Relaxed structures: Fdd2 Au2O3(010) on P21/c SrNb2O6(010)

4 cells of Au2O3(010) on 1 of SrNb2O6(010), with [001] along [100]; the film is strained by +4.4% and −0.1% in the plane and −1.6% along its normal. The learned potential PET-MAD placed the film on the substrate, for up to three pairs of terminations. DFT then relaxed up to 6 Å on each side of the interface, with the rest of the substrate held and the rest of the film rigid, and the same atoms of each slab alone.

The interface (56 Au, 28 Nb, 168 O and 14 Sr atoms), relaxed in r2SCAN+rVV10:
266
Lattice="7.6884 0 0 0.068 11.0025 0 0 0 56" pbc="T T F"
O 0.099 0.201 7.521
O 3.734 0.201 7.525
O 5.832 9.204 7.867
O 0.255 3.302 7.968
O 3.609 3.3 7.955
O 1.987 9.255 8.409
Nb 4.014 9.541 8.518
Nb 7.737 9.536 8.523
Nb 0.029 1.71 8.738
Nb 3.827 1.713 8.735
Sr 5.801 6.055 8.745
O 5.772 1.583 8.847
Sr 1.95 4.874 8.986
O 1.931 1.407 9.328
O 4.091 7.686 9.315
O 7.527 7.682 9.311
O 4.181 10.475 10.045
O 7.539 10.477 10.043
O 4.127 5.146 10.204
O 7.457 5.14 10.212
O 4.099 2.285 10.734
O 7.466 2.269 10.742
O 1.95 6.826 10.702
Nb 3.752 7.103 11.236
O 1.949 3.935 11.324
Nb 7.729 7.112 11.256
Sr 2.001 10.733 11.3
O 5.804 7.087 11.421
Sr 5.778 0.515 11.624
Nb 0.078 3.896 11.63
Nb 4.008 3.913 11.657
O 5.802 4.04 12.249
O 0.438 8.676 12.22
O 3.497 8.668 12.238
O 0.259 5.815 12.67
O 3.66 5.803 12.67
O 0.265 0.287 13.037
O 3.586 0.286 13.032
O 0.396 3.179 13.504
O 3.467 3.17 13.475
O 5.842 9.581 13.464
O 5.764 1.617 14.074
Sr 5.804 5.926 14.062
Nb 0.148 9.415 14.106
Nb 4.077 9.429 14.067
Nb 7.609 1.587 14.413
O 1.992 9.386 14.445
Nb 3.679 1.573 14.452
Sr 1.952 5.076 14.457
O 4.289 7.832 15.044
O 7.36 7.824 15.015
O 1.915 1.422 15.055
O 4.171 10.717 15.487
O 7.491 10.716 15.482
O 4.137 5.216 15.825
O 7.457 5.214 15.831
O 4.255 2.331 16.269
O 7.326 2.322 16.298
O 1.949 6.923 16.257
O 1.958 3.885 16.868
Nb 3.713 7.074 16.86
Nb 7.643 7.088 16.899
Sr 1.986 10.578 16.855
Nb 0.114 3.914 17.206
Nb 4.043 3.928 17.246
O 5.798 7.118 17.238
Sr 5.77 0.425 17.251
O 5.808 4.079 17.848
O 0.43 8.68 17.808
O 3.501 8.671 17.837
O 0.299 5.788 18.275
O 3.62 5.787 18.28
O 0.265 0.287 18.624
O 3.586 0.286 18.618
O 0.396 3.179 19.091
O 3.467 3.17 19.062
O 5.842 9.581 19.05
Sr 5.804 5.926 19.648
O 5.764 1.617 19.661
Nb 0.148 9.415 19.693
Nb 4.077 9.429 19.653
Nb 3.679 1.573 20.039
Nb 7.609 1.587 19.999
Sr 1.952 5.076 20.044
O 1.992 9.386 20.031
O 1.915 1.422 20.641
O 4.289 7.832 20.63
O 7.36 7.824 20.601
O 4.171 10.717 21.073
O 7.491 10.716 21.068
O 7.527 5.206 21.468
O 4.139 5.275 21.519
O 4.213 2.686 21.553
O 7.388 2.348 21.908
O 1.966 7.033 21.958
Nb 3.801 6.942 22.442
Sr 1.946 10.445 22.405
Nb 7.664 6.969 22.479
O 2 3.917 22.652
O 5.833 7.134 22.757
Nb 0.17 3.85 22.89
Sr 5.782 10.638 22.934
Nb 4.141 3.797 23.044
O 0.251 8.713 23.436
O 5.879 4.238 23.508
O 3.701 8.768 23.469
O 4.719 1.794 23.682
O 0.322 5.808 23.948
O 3.733 5.88 23.984
O 2.047 1.109 24.163
O 0.298 3.108 24.794
O 7.455 10.998 24.845
O 3.455 3.507 24.965
Nb 3.538 1.576 25.089
O 5.842 8.642 25.117
Nb 7.633 9.009 25.341
O 4.436 10.804 25.327
Nb 3.749 9.06 25.385
O 1.925 9.379 25.365
Sr 5.872 5.839 25.516
Nb 0.211 1.539 25.771
Sr 2.098 5.488 25.789
O 6.047 1.868 26.241
O 0.305 7.288 26.224
O 3.916 7.321 26.342
O 2.021 1.571 26.596
O 7.454 9.641 27.34
O 5.16 4.193 27.432
O 3.501 9.57 27.513
O 1.315 3.994 27.568
Au 6.442 2.773 27.946
Au 0.945 8.105 27.962
Au 4.748 8.12 28.001
O 0.021 1.235 28.115
Au 2.677 2.637 28.119
O 5.952 6.586 28.308
O 2.056 6.518 28.362
O 3.988 1.19 28.466
Au 6.79 10.702 28.918
Au 0.85 5.145 29.096
Au 4.757 5.214 29.054
Au 2.955 10.681 29.064
O 5.516 9.144 29.531
O 3.398 3.716 29.628
O 7.129 3.682 29.627
O 1.582 9.121 29.555
O 6.322 0.872 30.549
O 2.466 0.907 30.629
O 0.565 6.426 30.652
O 4.461 6.438 30.655
Au 3.877 2.423 31.111
Au 7.68 2.39 31.079
Au 2.001 7.898 31.094
Au 5.89 7.911 31.088
O 7.077 9.368 31.65
O 1.196 3.83 31.654
O 5.088 3.858 31.686
O 3.204 9.35 31.652
Au 0.057 5.317 32.245
Au 3.923 5.332 32.25
Au 2.022 10.815 32.234
Au 5.87 10.812 32.207
O 0.572 1.322 32.695
O 4.416 1.322 32.695
O 2.528 6.824 32.695
O 6.372 6.824 32.695
O 3.476 4.074 33.786
O 7.321 4.074 33.786
O 1.588 9.576 33.786
O 5.432 9.576 33.786
Au 1.03 2.57 34.241
Au 4.874 2.57 34.241
Au 2.986 8.071 34.241
Au 6.83 8.071 34.241
O 2.219 1.107 34.823
O 6.064 1.107 34.823
O 0.331 6.608 34.823
O 4.175 6.608 34.823
Au 2.97 5.155 35.406
Au 6.814 5.155 35.406
Au 1.082 10.656 35.406
Au 4.926 10.656 35.406
O 1.558 3.654 35.855
O 5.402 3.654 35.855
O 3.514 9.155 35.855
O 7.358 9.155 35.855
O 0.576 0.902 36.956
O 4.42 0.902 36.956
O 2.532 6.403 36.956
O 6.376 6.403 36.956
Au 1.989 2.404 37.406
Au 5.833 2.404 37.406
Au 0.101 7.905 37.406
Au 3.945 7.905 37.406
O 3.194 3.857 37.988
O 7.038 3.857 37.988
O 1.306 9.358 37.988
O 5.15 9.358 37.988
Au 2.008 5.322 38.571
Au 5.852 5.322 38.571
Au 0.12 10.824 38.571
Au 3.964 10.824 38.571
O 2.494 1.322 39.026
O 6.338 1.322 39.026
O 0.606 6.824 39.026
O 4.45 6.824 39.026
O 1.554 4.074 40.117
O 5.398 4.074 40.117
O 3.51 9.576 40.117
O 7.354 9.576 40.117
Au 2.952 2.57 40.572
Au 6.796 2.57 40.572
Au 1.064 8.071 40.572
Au 4.908 8.071 40.572
O 0.297 1.107 41.154
O 4.141 1.107 41.154
O 2.253 6.608 41.154
O 6.098 6.608 41.154
Au 1.048 5.155 41.737
Au 4.892 5.155 41.737
Au 3.004 10.656 41.737
Au 6.848 10.656 41.737
O 3.48 3.654 42.186
O 7.324 3.654 42.186
O 1.592 9.155 42.186
O 5.436 9.155 42.186
O 2.498 0.902 43.288
O 6.342 0.902 43.288
O 0.61 6.403 43.288
O 4.454 6.403 43.288
Au 0.052 2.408 43.75
Au 3.896 2.408 43.75
Au 2.008 7.909 43.75
Au 5.852 7.909 43.75
O 1.244 3.867 44.321
O 5.088 3.867 44.321
O 3.2 9.369 44.321
O 7.044 9.369 44.321
Au 0.047 5.33 44.89
Au 3.891 5.33 44.89
Au 2.003 10.831 44.89
Au 5.847 10.831 44.89
O 0.545 1.321 45.369
O 4.389 1.321 45.369
O 2.501 6.822 45.369
O 6.345 6.822 45.369
O 3.364 4.075 46.38
O 7.208 4.075 46.38
O 1.476 9.576 46.38
O 5.32 9.576 46.38
Au 0.872 2.596 46.98
Au 4.716 2.596 46.98
Au 2.828 8.097 46.98
Au 6.673 8.097 46.98
O 1.95 1.113 47.729
O 5.794 1.113 47.729
O 0.062 6.614 47.729
O 3.906 6.614 47.729
Au 2.587 5.162 47.934
Au 6.431 5.162 47.934
Au 0.699 10.663 47.934
Au 4.543 10.663 47.934
O 1.278 3.812 48.454
O 5.123 3.812 48.454
O 3.235 9.313 48.454
O 7.079 9.313 48.454

The strained slab of Fdd2 Au2O3(010) alone (56 Au and 84 O atoms), relaxed in r2SCAN+rVV10:
140
Lattice="7.6884 0 0 0.068 11.0025 0 0 0 34.56" pbc="T T F"
O 1.246 3.875 6.82
O 5.089 3.875 6.82
O 3.201 9.376 6.82
O 7.045 9.377 6.82
Au 2.551 2.516 7.34
Au 6.395 2.516 7.34
Au 0.663 8.017 7.34
Au 4.507 8.017 7.34
O 3.816 1.026 7.594
O 7.66 1.027 7.594
O 1.928 6.528 7.594
O 5.772 6.528 7.594
Au 0.825 5.059 8.301
Au 4.668 5.058 8.301
Au 2.78 10.559 8.301
Au 6.625 10.56 8.301
O 3.312 3.607 8.905
O 7.157 3.607 8.905
O 1.424 9.108 8.905
O 5.269 9.108 8.905
O 2.418 0.831 9.915
O 6.262 0.831 9.915
O 0.53 6.332 9.915
O 4.374 6.332 9.915
Au 3.804 2.327 10.391
Au 7.648 2.326 10.39
Au 1.916 7.828 10.391
Au 5.76 7.828 10.391
O 1.171 3.771 10.955
O 5.016 3.771 10.955
O 3.127 9.272 10.955
O 6.972 9.272 10.955
Au 3.853 5.248 11.525
Au 7.697 5.248 11.525
Au 1.965 10.749 11.525
Au 5.809 10.749 11.525
O 0.515 1.254 11.99
O 4.359 1.254 11.99
O 2.471 6.755 11.99
O 6.315 6.755 11.99
O 3.42 4.006 13.081
O 7.264 4.006 13.081
O 1.532 9.507 13.081
O 5.376 9.507 13.081
Au 0.973 2.502 13.536
Au 4.818 2.502 13.536
Au 2.93 8.003 13.536
Au 6.774 8.003 13.536
O 2.163 1.038 14.118
O 6.007 1.038 14.118
O 0.275 6.54 14.118
O 4.119 6.54 14.118
Au 2.913 5.086 14.701
Au 6.758 5.086 14.701
Au 1.025 10.588 14.701
Au 4.87 10.588 14.701
O 1.501 3.585 15.15
O 5.345 3.585 15.15
O 3.457 9.087 15.15
O 7.301 9.087 15.15
O 0.519 0.834 16.251
O 4.363 0.834 16.251
O 2.475 6.335 16.251
O 6.319 6.335 16.251
Au 1.932 2.335 16.701
Au 5.777 2.335 16.701
Au 3.889 7.836 16.701
Au 7.733 7.836 16.701
O 3.138 3.788 17.283
O 6.982 3.788 17.283
O 1.249 9.29 17.283
O 5.094 9.29 17.283
Au 1.951 5.254 17.866
Au 5.796 5.254 17.866
Au 3.907 10.755 17.866
Au 7.752 10.755 17.866
O 2.437 1.254 18.321
O 6.281 1.254 18.321
O 0.549 6.755 18.321
O 4.393 6.755 18.321
O 1.498 4.006 19.412
O 5.342 4.006 19.412
O 3.454 9.507 19.412
O 7.298 9.507 19.412
Au 2.896 2.502 19.867
Au 6.74 2.502 19.867
Au 1.007 8.003 19.867
Au 4.852 8.003 19.867
O 0.241 1.038 20.449
O 4.085 1.038 20.449
O 2.197 6.54 20.449
O 6.041 6.54 20.449
Au 0.991 5.086 21.032
Au 4.835 5.086 21.032
Au 2.947 10.588 21.032
Au 6.792 10.588 21.032
O 3.423 3.585 21.481
O 7.268 3.585 21.481
O 1.535 9.087 21.481
O 5.379 9.087 21.481
O 2.441 0.834 22.582
O 6.285 0.834 22.582
O 0.553 6.335 22.582
O 4.397 6.335 22.582
Au 3.839 2.34 23.045
Au 7.684 2.34 23.045
Au 1.951 7.841 23.045
Au 5.795 7.841 23.045
O 1.187 3.799 23.616
O 5.031 3.799 23.616
O 3.143 9.3 23.616
O 6.987 9.3 23.616
Au 3.834 5.261 24.185
Au 7.678 5.261 24.185
Au 1.946 10.762 24.185
Au 5.79 10.762 24.185
O 0.488 1.252 24.664
O 4.332 1.252 24.664
O 2.444 6.754 24.664
O 6.288 6.754 24.664
O 3.307 4.007 25.675
O 7.151 4.007 25.675
O 1.419 9.508 25.675
O 5.263 9.508 25.675
Au 0.816 2.528 26.275
Au 4.66 2.528 26.275
Au 2.772 8.029 26.275
Au 6.616 8.029 26.275
O 1.893 1.044 27.024
O 5.737 1.044 27.024
O 3.849 6.546 27.024
O 7.693 6.546 27.024
Au 2.53 5.093 27.229
Au 6.375 5.093 27.229
Au 0.642 10.595 27.229
Au 4.486 10.595 27.229
O 1.222 3.744 27.749
O 5.066 3.744 27.749
O 3.178 9.245 27.749
O 7.022 9.245 27.749
